Relaxed structures: Fm-3m NaBr(100) on Ia-3 Y2O3(110)

9 cells of NaBr(100) on 2 of Y2O3(110), with [01-3] along [1-1-1]; the film is strained by +3.8% and −2.2% in the plane and +0.0% along its normal. The learned potential PET-MAD placed the film on the substrate, for up to three pairs of terminations. DFT then relaxed up to 6 Å on each side of the interface, with the rest of the substrate held and the rest of the film rigid, and the same atoms of each slab alone.

The interface (63 Br, 63 Na, 120 O and 80 Y atoms), relaxed in r2SCAN+rVV10:
326
Lattice="9.167 0 0 3.0557 17.2855 0 0 0 51.2" pbc="T T F"
O 0.858 4.26 6.727
O 6.97 12.902 6.727
O 3.828 2.338 6.79
O 9.94 10.981 6.79
Y 4.315 0.217 6.916
O 6.652 5.924 6.945
Y 10.426 8.86 6.916
O 3.596 14.566 6.945
O 2.449 6.985 6.988
O 8.56 15.627 6.988
Y 1.542 2.227 7.095
Y 4.61 6.529 7.122
Y 7.653 10.87 7.095
Y 10.722 15.171 7.122
O 2.268 0.02 7.334
O 8.508 1.963 7.298
Y 7.928 4.171 7.269
O 8.379 8.663 7.334
O 5.452 10.606 7.298
Y 4.872 12.814 7.269
Y 1.724 5.346 8.436
Y 7.836 13.989 8.436
O 5.252 0.819 8.735
O 4.039 5.229 8.713
Y 7.452 7.266 8.746
O 5.252 7.834 8.671
O 2.197 9.462 8.735
O 10.151 13.872 8.713
Y 4.396 15.909 8.746
O 11.364 16.477 8.671
Y 4.409 2.998 8.826
Y 10.521 11.641 8.826
O 2.087 3.108 9.013
O 6.603 3.384 8.968
O 8.701 5.402 8.969
O 8.198 11.751 9.013
O 3.547 12.027 8.968
O 5.646 14.044 8.969
Y 7.477 1.26 9.073
Y 4.421 9.903 9.073
O 8.435 8.544 10.383
O 5.38 17.187 10.383
O 2.057 6.441 10.458
Y 4.379 6.633 10.503
O 8.169 15.084 10.458
Y 10.491 15.276 10.503
O 8.705 2.312 10.649
O 5.65 10.955 10.649
Y 4.58 0.002 10.736
Y 7.652 4.332 10.722
Y 10.691 8.645 10.736
Y 4.597 12.975 10.722
O 6.586 6.342 10.784
O 3.531 14.985 10.784
O 6.852 0.077 11.046
Y 1.736 2.026 10.953
O 4.054 2.213 10.954
O 3.796 8.72 11.046
Y 7.847 10.668 10.953
O 10.165 10.855 10.954
Y 7.838 7.422 12.343
Y 4.782 16.065 12.343
O 6.584 3.242 12.422
O 4.05 5.587 12.431
O 3.529 11.884 12.422
O 10.161 14.229 12.431
O 8.694 5.26 12.504
O 5.638 13.903 12.504
Y 7.838 1.361 12.586
Y 1.726 5.683 12.586
Y 4.782 10.004 12.586
Y 7.838 14.325 12.586
O 0.862 0.806 12.75
O 2.061 3.468 12.669
O 10.028 7.841 12.741
O 6.973 9.449 12.75
O 8.173 12.111 12.669
O 6.973 16.484 12.741
Y 4.385 3.381 12.829
Y 10.496 12.024 12.829
O 3.917 8.638 14.138
O 10.028 17.281 14.138
Y 7.441 4.462 14.214
O 6.838 6.713 14.219
Y 4.385 13.105 14.214
O 3.783 15.356 14.219
O 3.783 1.839 14.376
O 9.894 10.482 14.376
Y 1.528 2.161 14.457
O 8.44 2.482 14.539
Y 4.583 6.482 14.457
Y 7.639 10.803 14.457
O 5.385 11.125 14.539
Y 10.695 15.125 14.457
O 2.329 6.251 14.695
Y 1.726 8.502 14.7
O 8.44 14.893 14.695
Y 7.838 17.145 14.7
O 5.25 4.326 14.777
O 11.361 12.969 14.777
Y 7.838 0.94 16.085
Y 4.782 9.583 16.085
O 0.994 0.853 16.246
O 2.194 3.515 16.165
O 8.306 5.123 16.173
O 7.106 9.496 16.246
O 8.306 12.158 16.165
O 5.25 13.766 16.173
Y 4.385 2.96 16.328
Y 7.441 7.282 16.328
Y 10.496 11.603 16.328
Y 4.385 15.924 16.328
O 9.64 7.704 16.411
O 6.584 16.347 16.411
O 5.638 1.08 16.492
O 5.117 7.377 16.484
O 2.583 9.722 16.492
O 11.228 16.02 16.484
Y 1.329 5.542 16.572
Y 7.441 14.185 16.572
O 5.385 4.231 17.88
O 2.329 12.874 17.88
O 8.173 2.119 17.962
Y 1.329 2.301 17.956
O 5.117 10.761 17.962
Y 7.441 10.944 17.956
O 2.583 6.624 18.118
O 8.694 15.267 18.118
Y 4.583 0 18.2
Y 7.639 4.321 18.2
Y 1.528 8.643 18.2
Y 4.583 12.964 18.2
O 3.529 2.018 18.281
O 9.64 10.661 18.281
Y 4.782 6.342 18.443
O 7.106 6.524 18.438
Y 10.894 14.984 18.443
O 4.05 15.167 18.438
O 9.894 4.412 18.519
O 6.838 13.055 18.519
Y 4.772 3.111 19.832
Y 10.912 11.739 19.825
O 0.989 1.244 19.888
O 9.627 7.558 19.903
O 7.134 9.891 19.921
O 6.584 16.198 19.913
O 5.629 0.927 20.008
Y 7.821 1.35 20.034
O 2.595 9.573 19.974
Y 1.72 5.682 20.072
Y 4.798 9.999 20.059
Y 7.862 14.319 20.067
O 11.228 16.435 20.128
O 6.96 3.521 20.211
O 3.901 5.125 20.245
O 5.103 7.783 20.161
O 3.935 12.179 20.227
O 10.038 13.771 20.219
Y 7.418 7.7 20.315
Y 4.375 16.35 20.261
O 0.83 4.273 21.62
O 7.065 12.945 21.65
Y 4.377 0.108 21.714
O 3.761 2.352 21.684
Y 10.532 8.761 21.714
O 9.924 11.023 21.689
O 3.79 14.841 21.836
Y 1.492 2.14 21.93
O 6.784 6.175 21.888
O 2.249 6.745 22.05
Y 7.71 10.801 21.997
Y 10.689 15.111 21.969
O 8.461 15.455 22.015
O 8.397 1.87 22.146
Y 4.502 6.48 22.056
O 5.457 10.61 22.124
Y 7.764 4.178 22.202
Y 4.831 12.866 22.191
O 2.19 -0.001 22.268
O 8.326 8.624 22.332
Y 1.608 5.117 23.526
O 2.411 9.531 23.471
Y 7.903 13.832 23.534
O 5.314 7.901 23.578
O 10.169 13.738 23.564
O 3.875 5.075 23.685
Y 7.396 7.274 23.731
Y 10.602 11.603 23.738
Y 4.401 15.939 23.657
O 11.405 16.465 23.715
O 5.153 0.73 23.76
Y 4.296 2.929 23.752
O 6.518 3.242 23.751
Y 4.433 9.878 23.847
O 3.662 12.008 23.805
Y 7.263 1.126 23.851
O 1.991 2.921 23.924
O 8.62 5.487 23.875
O 5.718 14.233 23.867
O 8.296 11.694 23.99
Na 10.714 15.039 25.421
Na 7.56 4.221 25.562
Na 4.803 13.067 25.609
Na 4.006 5.643 25.854
Br 9.656 9.081 26.029
Na 4.577 0.076 26.054
Na 1.466 2.207 26.06
Na 8.319 11.588 26.324
Br 4.799 16.598 26.447
Br 1.219 4.999 26.549
Br 5.659 10.422 26.461
Br 8.094 14.574 26.459
Br 7.775 1.446 26.608
Br 6.434 6.605 26.579
Br 4.239 2.835 26.707
Br 11.345 12.577 26.73
Na 2.924 9.94 27.141
Na 8.955 7.055 27.653
Br 4.37 0.184 29.596
Na 7.106 1.19 29.623
Na 3.496 2.976 29.637
Br 9.175 11.79 29.628
Br 5.55 13.658 29.596
Na 8.306 14.668 29.59
Br 11.047 15.651 29.644
Na 4.655 16.502 29.568
Br 0.758 2.098 29.673
Br 6.134 4.143 29.749
Br 2.14 6.349 29.712
Na 5.02 6.892 29.744
Na 6.458 10.89 29.734
Na 2.765 12.888 29.677
Br 7.591 8.117 29.822
Br 3.776 9.873 29.762
Na 8.923 4.698 29.898
Na 10.213 9.134 29.963
Na 4.269 0.281 32.662
Br 6.986 1.241 32.662
Na 0.535 2.201 32.662
Br 3.251 3.162 32.662
Na 5.967 4.122 32.662
Br 8.683 5.082 32.662
Na 2.232 6.043 32.662
Br 4.948 7.003 32.662
Na 7.665 7.963 32.662
Br 10.381 8.924 32.662
Na 3.93 9.884 32.662
Br 6.646 10.844 32.662
Na 9.362 11.805 32.662
Br 2.911 12.765 32.662
Na 5.627 13.725 32.662
Br 8.344 14.685 32.662
Na 11.06 15.646 32.662
Br 4.609 16.606 32.662
Br 4.269 0.281 35.607
Na 6.986 1.241 35.607
Br 0.535 2.201 35.607
Na 3.251 3.162 35.607
Br 5.967 4.122 35.607
Na 8.683 5.082 35.607
Br 2.232 6.043 35.607
Na 4.948 7.003 35.607
Br 7.665 7.963 35.607
Na 10.381 8.924 35.607
Br 3.93 9.884 35.607
Na 6.646 10.844 35.607
Br 9.362 11.805 35.607
Na 2.911 12.765 35.607
Br 5.627 13.725 35.607
Na 8.344 14.685 35.607
Br 11.06 15.646 35.607
Na 4.609 16.606 35.607
Na 4.269 0.281 38.552
Br 6.986 1.241 38.552
Na 0.535 2.201 38.552
Br 3.251 3.162 38.552
Na 5.967 4.122 38.552
Br 8.683 5.082 38.552
Na 2.232 6.043 38.552
Br 4.948 7.003 38.552
Na 7.665 7.963 38.552
Br 10.381 8.924 38.552
Na 3.93 9.884 38.552
Br 6.646 10.844 38.552
Na 9.362 11.805 38.552
Br 2.911 12.765 38.552
Na 5.627 13.725 38.552
Br 8.344 14.685 38.552
Na 11.06 15.646 38.552
Br 4.609 16.606 38.552
Br 4.272 0.282 41.481
Na 6.995 1.247 41.517
Br 0.538 2.203 41.481
Na 3.26 3.168 41.517
Br 5.97 4.123 41.481
Na 8.692 5.089 41.517
Br 2.235 6.044 41.481
Na 4.957 7.009 41.517
Br 7.668 7.965 41.481
Na 10.39 8.93 41.517
Br 3.933 9.885 41.481
Na 6.655 10.85 41.517
Br 9.365 11.806 41.481
Na 2.92 12.771 41.517
Br 5.63 13.726 41.481
Na 8.353 14.692 41.517
Br 11.063 15.647 41.481
Na 4.618 16.612 41.517
Na 4.272 0.282 44.373
Na 0.537 2.203 44.373
Na 5.969 4.123 44.373
Na 2.235 6.044 44.373
Na 7.667 7.964 44.373
Na 3.932 9.885 44.373
Na 9.364 11.806 44.373
Na 5.63 13.726 44.373
Na 11.062 15.647 44.373
Br 6.987 1.24 44.503
Br 3.253 3.161 44.503
Br 8.685 5.081 44.503
Br 4.95 7.002 44.503
Br 10.383 8.922 44.503
Br 6.648 10.843 44.503
Br 2.913 12.764 44.503
Br 8.345 14.684 44.503
Br 4.611 16.605 44.503

The strained slab of Fm-3m NaBr(100) alone (63 Br and 63 Na atoms), relaxed in r2SCAN+rVV10:
126
Lattice="9.167 0 0 3.0557 17.2855 0 0 0 32" pbc="T T F"
Br 6.99 1.237 7.112
Br 3.255 3.157 7.105
Br 8.689 5.078 7.109
Br 4.954 7 7.112
Br 10.388 8.92 7.109
Br 6.651 10.842 7.107
Br 2.917 12.762 7.109
Br 8.349 14.681 7.108
Br 4.616 16.603 7.108
Na 4.275 0.281 7.239
Na 0.539 2.202 7.241
Na 5.968 4.128 7.239
Na 2.236 6.043 7.242
Na 7.667 7.966 7.242
Na 3.938 9.879 7.244
Na 9.368 11.802 7.241
Na 5.631 13.729 7.24
Na 11.065 15.643 7.238
Br 4.274 0.275 10.126
Na 6.99 1.244 10.084
Br 0.539 2.199 10.126
Na 3.254 3.161 10.082
Br 5.969 4.121 10.123
Na 8.684 5.086 10.081
Br 2.235 6.038 10.125
Na 4.949 7.009 10.086
Br 7.668 7.962 10.124
Na 10.384 8.921 10.086
Br 3.934 9.882 10.124
Na 6.648 10.85 10.084
Br 9.364 11.803 10.127
Na 2.914 12.766 10.081
Br 5.631 13.722 10.125
Na 8.342 14.691 10.081
Br 11.066 15.641 10.125
Na 4.613 16.609 10.082
Na 4.273 0.277 13.054
Br 6.989 1.237 13.054
Na 0.538 2.197 13.054
Br 3.254 3.158 13.054
Na 5.97 4.118 13.054
Br 8.687 5.078 13.054
Na 2.236 6.038 13.054
Br 4.952 6.999 13.054
Na 7.668 7.959 13.054
Br 10.384 8.919 13.054
Na 3.933 9.88 13.054
Br 6.649 10.84 13.054
Na 9.366 11.8 13.054
Br 2.915 12.761 13.054
Na 5.631 13.721 13.054
Br 8.347 14.681 13.054
Na 11.063 15.642 13.054
Br 4.612 16.602 13.054
Br 4.273 0.277 15.999
Na 6.989 1.237 15.999
Br 0.538 2.197 15.999
Na 3.254 3.158 15.999
Br 5.97 4.118 15.999
Na 8.687 5.078 15.999
Br 2.236 6.038 15.999
Na 4.952 6.999 15.999
Br 7.668 7.959 15.999
Na 10.384 8.919 15.999
Br 3.933 9.88 15.999
Na 6.649 10.84 15.999
Br 9.366 11.8 15.999
Na 2.915 12.761 15.999
Br 5.631 13.721 15.999
Na 8.347 14.681 15.999
Br 11.063 15.642 15.999
Na 4.612 16.602 15.999
Na 4.273 0.277 18.944
Br 6.989 1.237 18.944
Na 0.538 2.197 18.944
Br 3.254 3.158 18.944
Na 5.97 4.118 18.944
Br 8.687 5.078 18.944
Na 2.236 6.038 18.944
Br 4.952 6.999 18.944
Na 7.668 7.959 18.944
Br 10.384 8.919 18.944
Na 3.933 9.88 18.944
Br 6.649 10.84 18.944
Na 9.366 11.8 18.944
Br 2.915 12.761 18.944
Na 5.631 13.721 18.944
Br 8.347 14.681 18.944
Na 11.063 15.642 18.944
Br 4.612 16.602 18.944
Br 4.276 0.278 21.873
Na 6.998 1.243 21.909
Br 0.541 2.199 21.873
Na 3.263 3.164 21.909
Br 5.973 4.119 21.873
Na 8.695 5.084 21.909
Br 2.239 6.04 21.873
Na 4.961 7.005 21.909
Br 7.671 7.96 21.873
Na 10.393 8.926 21.909
Br 3.936 9.881 21.873
Na 6.658 10.846 21.909
Br 9.369 11.802 21.873
Na 2.924 12.767 21.909
Br 5.634 13.722 21.873
Na 8.356 14.687 21.909
Br 11.066 15.643 21.873
Na 4.621 16.608 21.909
Na 4.275 0.278 24.765
Na 0.54 2.198 24.765
Na 5.973 4.119 24.765
Na 2.238 6.04 24.765
Na 7.67 7.96 24.765
Na 3.936 9.881 24.765
Na 9.368 11.802 24.765
Na 5.633 13.722 24.765
Na 11.065 15.643 24.765
Br 6.991 1.236 24.895
Br 3.256 3.156 24.895
Br 8.688 5.077 24.895
Br 4.954 6.998 24.895
Br 10.386 8.918 24.895
Br 6.651 10.839 24.895
Br 2.917 12.759 24.895
Br 8.349 14.68 24.895
Br 4.614 16.601 24.895

The interface (63 Br, 63 Na, 120 O and 80 Y atoms), relaxed in r2SCAN+rVV10:
326
Lattice="9.167 0 0 3.0557 17.2855 0 0 0 51.2" pbc="T T F"
O 5.155 0.825 6.808
O 5.423 8.007 6.822
O 2.099 9.467 6.808
O 11.534 16.65 6.822
Y 1.737 5.123 6.856
O 3.927 5.138 6.896
Y 7.848 13.765 6.856
O 10.038 13.781 6.896
O 8.736 5.522 7.018
O 5.68 14.165 7.018
Y 4.38 2.929 7.056
O 2.05 3.072 7.142
Y 7.414 7.263 7.07
Y 10.492 11.571 7.056
O 8.161 11.714 7.142
Y 4.358 15.906 7.07
Y 7.308 1.183 7.229
O 6.492 3.271 7.204
Y 4.252 9.826 7.229
O 3.436 11.913 7.204
Y 4.395 6.605 8.434
O 8.41 8.548 8.434
Y 10.506 15.248 8.434
O 5.354 17.19 8.434
O 2.039 6.404 8.565
O 8.15 15.047 8.565
O 8.678 2.272 8.719
Y 7.67 4.283 8.685
O 5.622 10.914 8.719
Y 4.615 12.926 8.685
O 6.604 6.33 8.84
Y 10.669 8.625 8.752
O 3.549 14.972 8.84
Y 7.613 17.268 8.752
Y 1.686 2.013 9.037
Y 7.798 10.656 9.037
O 6.793 0.095 9.087
O 4.019 2.173 9.08
O 3.738 8.737 9.087
O 10.13 10.816 9.08
O 6.594 3.25 10.498
O 4.067 5.609 10.477
Y 7.839 7.403 10.45
O 3.539 11.893 10.498
O 10.178 14.252 10.477
Y 4.783 16.046 10.45
O 8.694 5.261 10.582
O 5.639 13.904 10.582
Y 7.82 1.367 10.661
O 2.052 3.471 10.748
Y 1.728 5.679 10.681
Y 4.764 10.01 10.661
O 8.163 12.114 10.748
Y 7.839 14.322 10.681
O 0.85 0.788 10.837
O 10.002 7.836 10.823
O 6.962 9.431 10.837
O 6.947 16.478 10.823
Y 4.398 3.395 10.902
Y 10.509 12.037 10.902
O 3.917 8.638 12.211
O 10.028 17.281 12.211
Y 7.441 4.462 12.287
O 6.838 6.713 12.292
Y 4.385 13.105 12.287
O 3.783 15.356 12.292
O 3.783 1.839 12.449
O 9.894 10.482 12.449
Y 1.528 2.161 12.53
Y 4.583 6.482 12.53
Y 7.639 10.803 12.53
Y 10.695 15.125 12.53
O 8.44 2.482 12.612
O 5.385 11.125 12.612
O 5.25 4.326 12.85
O 2.329 6.251 12.768
Y 1.726 8.502 12.774
O 11.361 12.969 12.85
O 8.44 14.893 12.768
Y 7.838 17.145 12.774
Y 7.838 0.94 14.158
O 2.194 3.515 14.238
O 8.306 5.123 14.246
Y 4.782 9.583 14.158
O 8.306 12.158 14.238
O 5.25 13.766 14.246
O 0.994 0.853 14.319
O 7.106 9.496 14.319
Y 4.385 2.96 14.402
Y 7.441 7.282 14.402
Y 10.496 11.603 14.402
Y 4.385 15.924 14.402
O 9.64 7.704 14.484
O 6.584 16.347 14.484
O 5.638 1.08 14.565
Y 1.329 5.542 14.645
O 5.117 7.377 14.557
O 2.583 9.722 14.565
Y 7.441 14.185 14.645
O 11.228 16.02 14.557
O 8.173 2.119 16.035
Y 1.329 2.301 16.029
O 5.385 4.231 15.953
O 5.117 10.761 16.035
Y 7.441 10.944 16.029
O 2.329 12.874 15.953
O 2.583 6.624 16.191
O 8.694 15.267 16.191
Y 4.583 0 16.273
Y 7.639 4.321 16.273
Y 1.528 8.643 16.273
Y 4.583 12.964 16.273
O 3.529 2.018 16.354
O 9.64 10.661 16.354
Y 4.782 6.342 16.516
O 7.106 6.524 16.511
Y 10.894 14.984 16.516
O 4.05 15.167 16.511
O 9.894 4.412 16.592
O 6.838 13.055 16.592
Y 4.782 3.101 17.901
Y 10.893 11.743 17.901
O 0.994 1.265 17.988
O 9.64 7.563 17.98
O 7.106 9.908 17.988
O 6.584 16.206 17.98
O 5.638 0.939 18.061
Y 7.838 1.361 18.144
Y 1.726 5.683 18.144
O 2.583 9.582 18.061
Y 4.782 10.004 18.144
Y 7.838 14.325 18.144
O 5.117 7.79 18.226
O 11.228 16.432 18.226
O 6.973 3.52 18.299
O 3.917 5.128 18.308
O 3.917 12.163 18.299
O 10.028 13.77 18.308
Y 7.441 7.703 18.387
Y 4.385 16.346 18.387
O 0.86 4.323 19.676
O 6.957 12.969 19.696
Y 4.409 0.144 19.782
O 3.8 2.394 19.761
Y 10.464 8.802 19.776
O 9.881 11.05 19.797
O 6.817 6.161 19.93
Y 1.554 2.163 19.979
Y 4.566 6.499 20.006
Y 7.617 10.813 20.011
O 3.818 14.803 19.953
Y 10.72 15.098 20.015
O 2.318 6.827 20.083
O 8.465 15.452 20.086
O 8.471 1.946 20.226
Y 7.861 4.194 20.201
O 5.351 10.551 20.263
Y 4.787 12.796 20.253
O 2.217 0.012 20.355
O 8.274 8.643 20.358
Y 1.74 5.284 21.635
O 5.319 0.868 21.71
Y 7.879 13.962 21.692
O 11.423 16.478 21.721
O 4.022 5.194 21.765
O 5.172 7.817 21.767
O 2.072 9.448 21.773
O 10.179 13.82 21.81
Y 4.434 3.015 21.864
Y 7.35 7.264 21.934
Y 4.454 15.905 21.946
O 2.103 3.056 21.983
O 6.656 3.392 21.959
O 8.686 5.413 22.025
Y 10.424 11.594 21.983
O 8.138 11.7 22.034
O 3.482 12.013 21.997
O 5.657 13.992 22.081
Y 7.546 1.25 22.161
Y 4.31 9.825 22.218
O 8.314 15.303 23.361
O 1.99 6.428 23.471
Y 4.268 6.642 23.509
O 8.247 8.527 23.501
O 5.608 10.975 23.541
Y 10.576 15.391 23.45
O 5.457 17.246 23.511
Y 7.694 4.334 23.581
Y 4.57 12.901 23.63
Y 4.755 0.103 23.71
O 8.832 2.39 23.668
O 6.423 6.086 23.717
Y 10.576 8.572 23.692
O 3.534 14.818 23.738
Y 1.867 2.01 23.841
Y 7.71 10.578 23.846
O 4.081 2.347 23.944
O 6.938 0.154 23.981
O 3.599 8.67 24.039
O 9.909 10.771 24.062
Na 4.916 15.91 25.275
Na 7.337 7.238 25.435
Na 7.958 1.308 25.642
Br 7.173 13.372 25.638
Na 4.575 3.113 26.107
Na 3.803 9.087 26.217
Br 3.078 12.117 26.212
Na 9.718 10.97 26.38
Br 7.655 4.321 26.499
Br 4.202 6.032 26.471
Na 1.417 5.332 26.613
Br 10.017 8.126 26.621
Br 6.6 9.652 26.628
Br 4.934 0.288 26.681
Br 1.764 2.482 26.663
Br 11.766 16.058 26.698
Na 9.169 15.096 26.894
Na 5.547 12.06 27.367
Br 8.494 11.18 29.408
Br 4.924 3.323 29.499
Na 4.094 6.156 29.503
Br 3.157 9.221 29.451
Na 3.461 15.986 29.523
Na 5.854 0.542 29.589
Na 2.199 2.303 29.595
Na 7.703 4.239 29.555
Br 1.313 5.282 29.562
Br 6.842 7.064 29.643
Na 9.557 8.097 29.566
Br 9.951 14.793 29.63
Br 8.589 1.456 29.651
Na 5.971 9.723 29.72
Na 11.223 12.023 29.682
Br 4.67 13.059 29.72
Br 6.215 16.73 29.707
Na 7.277 14.051 29.843
Br 6.019 0.46 32.566
Na 8.735 1.42 32.566
Br 2.284 2.381 32.566
Na 5 3.341 32.566
Br 7.717 4.301 32.566
Na 1.266 5.261 32.566
Br 3.982 6.222 32.566
Na 6.698 7.182 32.566
Br 9.414 8.142 32.566
Na 2.963 9.103 32.566
Br 5.679 10.063 32.566
Na 8.396 11.023 32.566
Br 11.112 11.983 32.566
Na 4.661 12.944 32.566
Br 7.377 13.904 32.566
Na 10.093 14.864 32.566
Br 3.642 15.825 32.566
Na 6.358 16.785 32.566
Na 6.019 0.46 35.511
Br 8.735 1.42 35.511
Na 2.284 2.381 35.511
Br 5 3.341 35.511
Na 7.717 4.301 35.511
Br 1.266 5.261 35.511
Na 3.982 6.222 35.511
Br 6.698 7.182 35.511
Na 9.414 8.142 35.511
Br 2.963 9.103 35.511
Na 5.679 10.063 35.511
Br 8.396 11.023 35.511
Na 11.112 11.983 35.511
Br 4.661 12.944 35.511
Na 7.377 13.904 35.511
Br 10.093 14.864 35.511
Na 3.642 15.825 35.511
Br 6.358 16.785 35.511
Br 6.019 0.46 38.455
Na 8.735 1.42 38.455
Br 2.284 2.381 38.455
Na 5 3.341 38.455
Br 7.717 4.301 38.455
Na 1.266 5.261 38.455
Br 3.982 6.222 38.455
Na 6.698 7.182 38.455
Br 9.414 8.142 38.455
Na 2.963 9.103 38.455
Br 5.679 10.063 38.455
Na 8.396 11.023 38.455
Br 11.112 11.983 38.455
Na 4.661 12.944 38.455
Br 7.377 13.904 38.455
Na 10.093 14.864 38.455
Br 3.642 15.825 38.455
Na 6.358 16.785 38.455
Na 6.028 0.466 41.421
Br 8.738 1.421 41.385
Na 2.293 2.387 41.421
Br 5.003 3.342 41.385
Na 7.726 4.307 41.421
Br 1.269 5.263 41.385
Na 3.991 6.228 41.421
Br 6.701 7.183 41.385
Na 9.423 8.149 41.421
Br 2.966 9.104 41.385
Na 5.689 10.069 41.421
Br 8.399 11.024 41.385
Na 11.121 11.99 41.421
Br 4.664 12.945 41.385
Na 7.386 13.91 41.421
Br 10.096 14.866 41.385
Na 3.651 15.831 41.421
Br 6.362 16.786 41.385
Na 8.737 1.421 44.277
Na 5.003 3.342 44.277
Na 1.268 5.263 44.277
Na 6.7 7.183 44.277
Na 2.966 9.104 44.277
Na 8.398 11.024 44.277
Na 4.663 12.945 44.277
Na 10.095 14.866 44.277
Na 6.361 16.786 44.277
Br 6.021 0.459 44.407
Br 2.286 2.379 44.407
Br 7.718 4.3 44.407
Br 3.984 6.221 44.407
Br 9.416 8.141 44.407
Br 5.681 10.062 44.407
Br 11.114 11.982 44.407
Br 7.379 13.903 44.407
Br 3.644 15.824 44.407
